Relaxed crystal structures

Ba23Pt11Au2O36 (Pm), relaxed in r2SCAN:
{"group": "Pm", "cell": {"a": 7.905, "b": 12.113, "c": 13.355, "beta": 89.77}, "sites": [["Au", "1a", 0.0156, 0, -0.002], ["Au", "1b", 0.2633, 0.5, 0.0842], ["Pt", "2c", 0.0041, 0.3327, 0.0045], ["Pt", "1a", 0.5058, 0, -0.0014], ["Pt", "2c", 0.5166, 0.3325, 0.004], ["Pt", "1b", 0.2617, 0.5, 0.5057], ["Pt", "2c", 0.2628, 0.1672, 0.5004], ["Pt", "1b", 0.762, 0.5, 0.5027], ["Pt", "2c", 0.7631, 0.1674, 0.4994], ["Ba", "1a", 0.0029, 0, 0.3535], ["Ba", "1a", -0.0025, 0, 0.6441], ["Ba", "2c", 0.0061, 0.3362, 0.3514], ["Ba", "2c", -0.0028, 0.3354, 0.6464], ["Ba", "1a", 0.5007, 0, 0.3541], ["Ba", "1a", 0.4976, 0, 0.6451], ["Ba", "2c", 0.4946, 0.3381, 0.3503], ["Ba", "2c", 0.4999, 0.3355, 0.6451], ["Ba", "1b", 0.2567, 0.5, 0.8547], ["Ba", "2c", 0.2563, 0.1767, 0.1465], ["Ba", "2c", 0.2442, 0.1729, 0.8507], ["Ba", "1b", 0.7614, 0.5, 0.1587], ["Ba", "1b", 0.7568, 0.5, 0.8603], ["Ba", "2c", 0.7507, 0.1636, 0.1466], ["Ba", "2c", 0.7379, 0.1705, 0.8512], ["O", "2c", 0.9714, 0.169, 0.9863], ["O", "1b", 1.0087, 0.5, 0.033], ["O", "2c", 0.4748, 0.1673, 0.9879], ["O", "1b", 0.5202, 0.5, 0.0327], ["O", "1a", 0.231, 0, 0.4978], ["O", "2c", 0.23, 0.3334, 0.5037], ["O", "1a", 0.7343, 0, 0.5039], ["O", "2c", 0.7281, 0.3335, 0.4965], ["O", "1a", 0.0202, 0, 0.1517], ["O", "1a", 0.0108, 0, 0.8437], ["O", "2c", 0.9899, 0.3173, 0.1567], ["O", "2c", 0.0076, 0.3421, 0.8474], ["O", "1a", 0.4995, 0, 0.1539], ["O", "1a", 0.5047, 0, 0.8433], ["O", "2c", 0.5258, 0.319, 0.1565], ["O", "2c", 0.5074, 0.3412, 0.8469], ["O", "1b", 0.2579, 0.5, 0.355], ["O", "1b", 0.2577, 0.5, 0.6617], ["O", "2c", 0.2606, 0.168, 0.3455], ["O", "2c", 0.2577, 0.1667, 0.655], ["O", "1b", 0.7602, 0.5, 0.3504], ["O", "1b", 0.7569, 0.5, 0.6589], ["O", "2c", 0.7613, 0.1644, 0.3453], ["O", "2c", 0.7576, 0.1687, 0.6547]]}

Ba16HgPt7O24 (Amm2), relaxed in HSE06:
{"group": "Amm2", "cell": {"a": 13.272, "b": 16.612, "c": 7.721}, "sites": [["Hg", "2a", 0, 0, 0.0081], ["Pt", "4d", 0, 0.2564, 0.0106], ["Pt", "2a", 0, 0, 0.5137], ["Pt", "4e", 0.5, 0.1248, 0.2581], ["Pt", "4e", 0.5, 0.125, 0.7585], ["Ba", "4c", 0.3547, 0, -0.0005], ["Ba", "4c", 0.3527, 0, 0.5], ["Ba", "8f", 0.355, 0.2502, 0.0162], ["Ba", "8f", 0.1457, 0.1285, 0.259], ["Ba", "8f", 0.1454, 0.1281, 0.7559], ["O", "4d", 0, 0.1395, 1.0081], ["O", "4d", 0, 0.3799, 1.0001], ["O", "4c", 0.1554, 0, 0.0089], ["O", "4c", 0.155, 0, 0.5118], ["O", "8f", 0.1558, 0.254, 0.01], ["O", "2b", 0.5, 0, 0.2333], ["O", "2b", 0.5, 0, 0.7343], ["O", "4e", 0.5, 0.25, 0.2804], ["O", "8f", 0.3452, 0.125, 0.2577], ["O", "8f", 0.3451, 0.1252, 0.7589]]}

Ba16CaPt7O24 (Amm2), relaxed in HSE06:
{"group": "Amm2", "cell": {"a": 13.393, "b": 16.395, "c": 7.729}, "sites": [["Ca", "2a", 0, 0, -0.0259], ["Pt", "4d", 0, 0.2522, 0.0106], ["Pt", "2a", 0, 0, 0.5281], ["Pt", "4e", 0.5, 0.1255, 0.2581], ["Pt", "4e", 0.5, 0.1247, 0.7544], ["Ba", "4c", 0.3567, 0, 0.0015], ["Ba", "4c", 0.3533, 0, 0.5], ["Ba", "8f", 0.3565, 0.2494, 0.0122], ["Ba", "8f", 0.1477, 0.1257, 0.2537], ["Ba", "8f", 0.1503, 0.1303, 0.7523], ["O", "4d", 0, 0.1317, 0.0027], ["O", "4d", 0, 0.3779, 0.9949], ["O", "4c", 0.1655, 0, 0.0209], ["O", "4c", 0.1532, 0, 0.5207], ["O", "8f", 0.1548, 0.251, 0.0097], ["O", "2b", 0.5, 0, 0.251], ["O", "2b", 0.5, 0, 0.7263], ["O", "4e", 0.5, 0.2504, 0.2746], ["O", "8f", 0.3464, 0.1261, 0.2583], ["O", "8f", 0.3465, 0.1258, 0.7547]]}

Ba16Pt8O23Se (Amm2), relaxed in r2SCAN:
{"group": "Amm2", "cell": {"a": 13.438, "b": 16.344, "c": 8.008}, "sites": [["Se", "2a", 0, 0, 0.9331], ["O", "2a", 0, 0, 0.4327], ["O", "4d", 0, 0.2604, 1.0676], ["Pt", "4d", 0, 0.1363, 0.0261], ["Pt", "4d", 0, 0.3787, -0.0014], ["O", "8f", 0.1562, 0.1354, 0.0256], ["O", "8f", 0.1557, 0.3759, -0.0042], ["Ba", "8f", 0.3537, 0.1255, 0.0012], ["Ba", "8f", 0.3573, 0.372, -0.0054], ["Pt", "2b", 0.5, 0, 0.2632], ["Pt", "2b", 0.5, 0, 0.7636], ["Pt", "4e", 0.5, 0.2513, 0.262], ["O", "4e", 0.5, 0.1254, 0.2322], ["O", "4e", 0.5, 0.1246, 0.7282], ["O", "4c", 0.3467, 0, 0.2611], ["O", "4c", 0.3476, 0, 0.7593], ["O", "8f", 0.3463, 0.2515, 0.2597], ["Ba", "4c", 0.1518, 0, 0.2331], ["Ba", "4c", 0.1639, 0, 0.6915], ["Ba", "8f", 0.1465, 0.2518, 0.2765]]}

Ba16HgPt7O24 (Cmmm), relaxed in HSE06:
{"group": "Cmmm", "cell": {"a": 7.71, "b": 16.644, "c": 13.259}, "sites": [["Hg", "2a", 0, 0, 0], ["Pt", "4i", 0, 0.2563, 0], ["Pt", "2b", 0.5, 0, 0], ["Pt", "8q", 0.2499, 0.125, 0.5], ["Ba", "4k", 0, 0, 0.3551], ["Ba", "4l", 0, 0.5, 0.3531], ["Ba", "8n", 0, 0.2502, 0.3553], ["Ba", "16r", 0.2517, 0.1283, 0.1456], ["O", "4i", 0, 0.1395, 0], ["O", "4i", 0, 0.3799, 0], ["O", "4k", 0, 0, 0.1554], ["O", "4l", 0, 0.5, 0.1551], ["O", "8n", 0, 0.2539, 0.1559], ["O", "4h", 0.2488, 0, 0.5], ["O", "4f", 0.25, 0.25, 0.5], ["O", "16r", 0.2496, 0.1251, 0.3452]]}

Ba16PbPt7O24 (Amm2), relaxed in r2SCAN:
{"group": "Amm2", "cell": {"a": 13.377, "b": 16.477, "c": 7.816}, "sites": [["Pb", "2a", 0, 0, 0.0837], ["Pt", "4d", 0, 0.2531, 0.0107], ["Pt", "2a", 0, 0, 0.5136], ["Pt", "4e", 0.5, 0.1251, 0.2606], ["Pt", "4e", 0.5, 0.1249, 0.7573], ["Ba", "4c", 0.3556, 0, -0.0039], ["Ba", "4c", 0.353, 0, 0.4981], ["Ba", "8f", 0.3559, 0.2495, 0.0194], ["Ba", "8f", 0.1507, 0.1336, 0.2625], ["Ba", "8f", 0.1448, 0.1235, 0.756], ["O", "4d", 0, 0.1328, 1.0011], ["O", "4d", 0, 0.3775, -0.0151], ["O", "4c", 0.1609, 0, 0.9829], ["O", "4c", 0.1553, 0, 0.508], ["O", "8f", 0.1556, 0.2515, 0.0097], ["O", "2b", 0.5, 0, 0.2317], ["O", "2b", 0.5, 0, 0.7239], ["O", "4e", 0.5, 0.2501, 0.2891], ["O", "8f", 0.3457, 0.1259, 0.2603], ["O", "8f", 0.3451, 0.1255, 0.7575]]}

Ba12HgPt5O18 (P-1), relaxed in HSE06:
{"group": "P-1", "cell": {"a": 7.691, "b": 9.222, "c": 20.076, "alpha": 82.28, "beta": 84.58, "gamma": 65.51}, "sites": [["Hg", "2i", 0.9587, 0.9169, 0.333], ["Pt", "2i", 0.1247, 0.25, 0.0001], ["Pt", "2i", 0.6253, 0.2499, 0], ["Pt", "2i", 0.7, 0.4311, 0.3334], ["Pt", "2i", 0.2173, 0.4021, 0.333], ["Pt", "2i", 0.4585, 0.9168, 0.3332], ["Ba", "2i", 0.9879, 0.9764, 0.0967], ["Ba", "2i", 0.4876, 0.9762, 0.0981], ["Ba", "2i", 0.7379, 0.4759, 0.0966], ["Ba", "2i", 0.2392, 0.4745, 0.0965], ["Ba", "2i", 0.0893, 0.1983, 0.2363], ["Ba", "2i", 0.5868, 0.197, 0.2369], ["Ba", "2i", 0.3553, 0.685, 0.2358], ["Ba", "2i", 0.8543, 0.6831, 0.2353], ["Ba", "2i", 0.0619, 0.1513, 0.4305], ["Ba", "2i", 0.561, 0.1487, 0.4318], ["Ba", "2i", 0.3308, 0.6352, 0.429], ["Ba", "2i", 0.8276, 0.6354, 0.4293], ["O", "2i", 0.2487, 0, -0.0001], ["O", "1c", 0, 0.5, 0], ["O", "1e", 0.5, 0.5, 0], ["O", "2i", 0.1111, 0.2246, 0.1033], ["O", "2i", 0.613, 0.2243, 0.1034], ["O", "2i", 0.362, 0.724, 0.1032], ["O", "2i", 0.8633, 0.7239, 0.103], ["O", "2i", 0.8092, 0.1989, 0.3345], ["O", "2i", 0.1079, 0.6344, 0.3318], ["O", "2i", 0.5951, 0.6787, 0.3295], ["O", "2i", 0.3206, 0.1548, 0.3366], ["O", "2i", 0.9708, 0.9437, 0.2299], ["O", "2i", 0.4691, 0.9462, 0.2297], ["O", "2i", 0.7169, 0.4502, 0.2295], ["O", "2i", 0.2281, 0.4315, 0.229], ["O", "2i", 0.9476, 0.8894, 0.4361], ["O", "2i", 0.4477, 0.8871, 0.4366], ["O", "2i", 0.6902, 0.402, 0.4375], ["O", "2i", 0.1987, 0.3835, 0.437]]}

Ba16HgPt7O24 (P2/m), no spin, relaxed in HSE06:
{"group": "P2/m", "cell": {"a": 7.724, "b": 13.275, "c": 9.17, "beta": 115.14}, "sites": [["Hg", "1a", 0, 0, 0], ["Pt", "1d", 0.5, 0, 0], ["Pt", "2m", 0.2547, 0, 0.5151], ["Pt", "2n", 0.3751, 0.5, 0.25], ["Pt", "2n", 0.8749, 0.5, 0.2499], ["Ba", "2i", 0, 0.3554, 0], ["Ba", "2j", 0.5, 0.353, 0], ["Ba", "4o", 0.2501, 0.3554, 0.5009], ["Ba", "4o", 0.3704, 0.1465, 0.2582], ["Ba", "4o", 0.8675, 0.1455, 0.2551], ["O", "2m", 0.1227, 0, 0.2811], ["O", "2m", 0.4149, 0, 0.761], ["O", "2i", 0, 0.1555, 0], ["O", "2j", 0.5, 0.1551, 0], ["O", "4o", 0.2538, 0.1559, 0.5097], ["O", "2n", 0.249, 0.5, 0], ["O", "1h", 0.5, 0.5, 0.5], ["O", "1f", 0, 0.5, 0.5], ["O", "4o", 0.3744, 0.3455, 0.2505], ["O", "4o", 0.8755, 0.3452, 0.2501]]}

Ba12HgPt5O18 (C2/m), no spin, relaxed in HSE06:
{"group": "C2/m", "cell": {"a": 13.807, "b": 12.571, "c": 7.686, "beta": 106.17}, "sites": [["Hg", "2a", 0, 0, 0], ["Pt", "4g", 0, 0.3388, 0], ["Pt", "2c", 0, 0, 0.5], ["Pt", "4h", 0, 0.3334, 0.5], ["Ba", "4i", 0.3566, 0, 0.1761], ["Ba", "4i", 0.3534, 0, 0.6787], ["Ba", "8j", 0.3542, 0.3284, 0.177], ["Ba", "8j", 0.3543, 0.3283, 0.6773], ["O", "4g", 0, 0.1838, 0], ["O", "2b", 0, 0.5, 0], ["O", "4h", 0, 0.1664, 0.5], ["O", "2d", 0, 0.5, 0.5], ["O", "4i", 0.156, 0, 0.0787], ["O", "4i", 0.1542, 0, 0.5764], ["O", "8j", 0.156, 0.3361, 0.0778], ["O", "8j", 0.1549, 0.3325, 0.5777]]}

Ba16HgPt7O24 (P-1), no spin, relaxed in HSE06:
{"group": "P-1", "cell": {"a": 7.727, "b": 16.614, "c": 7.215, "alpha": 73.25, "beta": 74.56, "gamma": 90.02}, "sites": [["Hg", "1a", 0, 0, 0], ["Pt", "2i", -0.0017, 0.2576, 0.0053], ["Pt", "1c", 0, 0.5, 0], ["Pt", "1d", 0.5, 0, 0], ["Pt", "2i", 0.4996, 0.2507, 0.0038], ["Pt", "1e", 0.5, 0.5, 0], ["Ba", "2i", 0.1728, 0.0945, 0.2939], ["Ba", "2i", 0.1804, 0.8322, 0.286], ["Ba", "2i", 0.1847, 0.3415, 0.2921], ["Ba", "2i", 0.1672, 0.587, 0.2893], ["Ba", "2i", 0.6721, 0.0933, 0.2992], ["Ba", "2i", 0.6797, 0.8321, 0.2871], ["Ba", "2i", 0.6874, 0.3417, 0.2906], ["Ba", "2i", 0.6686, 0.5872, 0.2912], ["O", "2i", -0.0092, 0.1398, 0.0087], ["O", "2i", 0.0308, 0.3811, -0.0041], ["O", "2i", 0.4877, 0.1237, 0.0129], ["O", "2i", 0.5209, 0.3755, -0.0016], ["O", "2i", 0.923, 0.9594, 0.3104], ["O", "2i", 0.9219, 0.217, 0.3172], ["O", "2i", 0.9228, 0.4609, 0.3109], ["O", "2i", 0.9227, 0.7073, 0.3059], ["O", "2i", 0.4232, 0.9589, 0.3085], ["O", "2i", 0.4219, 0.2127, 0.3137], ["O", "2i", 0.4237, 0.4613, 0.3091], ["O", "2i", 0.423, 0.7117, 0.3058]]}

Ba15CdPt8O24 (Pm), relaxed in r2SCAN:
{"group": "Pm", "cell": {"a": 7.832, "b": 8.046, "c": 13.286, "beta": 90.32}, "sites": [["Cd", "1a", 0.2838, 0, 0.1553], ["Ba", "1b", 0.245, 0.5, 0.1485], ["Ba", "1a", 0.7696, 0, 0.1448], ["Ba", "1b", 0.7508, 0.5, 0.1449], ["Ba", "1a", 0.2726, 0, 0.8561], ["Ba", "1b", 0.2524, 0.5, 0.8576], ["Ba", "1a", 0.7773, 0, 0.8512], ["Ba", "1b", 0.7488, 0.5, 0.8554], ["Ba", "2c", 0.0141, 0.2474, 0.3526], ["Ba", "2c", 0.5092, 0.2459, 0.3521], ["Ba", "2c", 0.0159, 0.2507, 0.6455], ["Ba", "2c", 0.5151, 0.2515, 0.6451], ["Pt", "2c", 0.0167, 0.2447, 0.0047], ["Pt", "2c", 0.4986, 0.2445, -0.0005], ["Pt", "1a", 0.2505, 0, 0.4975], ["Pt", "1b", 0.2504, 0.5, 0.4998], ["Pt", "1a", 0.7496, 0, 0.4987], ["Pt", "1b", 0.7493, 0.5, 0.4981], ["O", "1a", 1.085, 0, 0.0266], ["O", "1b", 0.9747, 0.5, -0.0051], ["O", "1a", 0.5508, 0, -0.0136], ["O", "1b", 0.489, 0.5, 0.0186], ["O", "2c", 0.2828, 0.2499, 0.499], ["O", "2c", 0.7828, 0.25, 0.5], ["O", "2c", -0.0006, 0.257, 0.1575], ["O", "2c", 0.4777, 0.2211, 0.1536], ["O", "2c", 0.0206, 0.2406, 0.8474], ["O", "2c", 0.5121, 0.2574, 0.8442], ["O", "1a", 0.2537, 0, 0.3374], ["O", "1b", 0.2548, 0.5, 0.345], ["O", "1a", 0.7542, 0, 0.3429], ["O", "1b", 0.7483, 0.5, 0.3423], ["O", "1a", 0.2566, 0, 0.6518], ["O", "1b", 0.2545, 0.5, 0.6563], ["O", "1a", 0.7555, 0, 0.6545], ["O", "1b", 0.758, 0.5, 0.6545]]}

Ba12HgPt5O18 (P-1), relaxed in HSE06:
{"group": "P-1", "cell": {"a": 7.686, "b": 12.578, "c": 7.216, "alpha": 73.08, "beta": 74.56, "gamma": 89.96}, "sites": [["Hg", "1a", 0, 0, 0], ["Pt", "2i", -0.0002, 0.3387, 0.0031], ["Pt", "1d", 0.5, 0, 0], ["Pt", "2i", 0.4994, 0.3334, 0.0022], ["Ba", "2i", 0.1765, 0.1243, 0.293], ["Ba", "2i", 0.1777, 0.7778, 0.2876], ["Ba", "2i", 0.1756, 0.453, 0.2894], ["Ba", "2i", 0.6762, 0.1236, 0.2986], ["Ba", "2i", 0.6775, 0.7777, 0.2889], ["Ba", "2i", 0.6799, 0.4529, 0.2889], ["O", "2i", -0.0003, 0.1832, 0.0056], ["O", "1c", 0, 0.5, 0], ["O", "2i", 0.4978, 0.165, 0.0102], ["O", "1e", 0.5, 0.5, 0], ["O", "2i", 0.9222, 0.9463, 0.312], ["O", "2i", 0.9216, 0.2857, 0.3151], ["O", "2i", 0.922, 0.6124, 0.3089], ["O", "2i", 0.4222, 0.946, 0.3084], ["O", "2i", 0.422, 0.2826, 0.312], ["O", "2i", 0.4235, 0.6164, 0.3073]]}
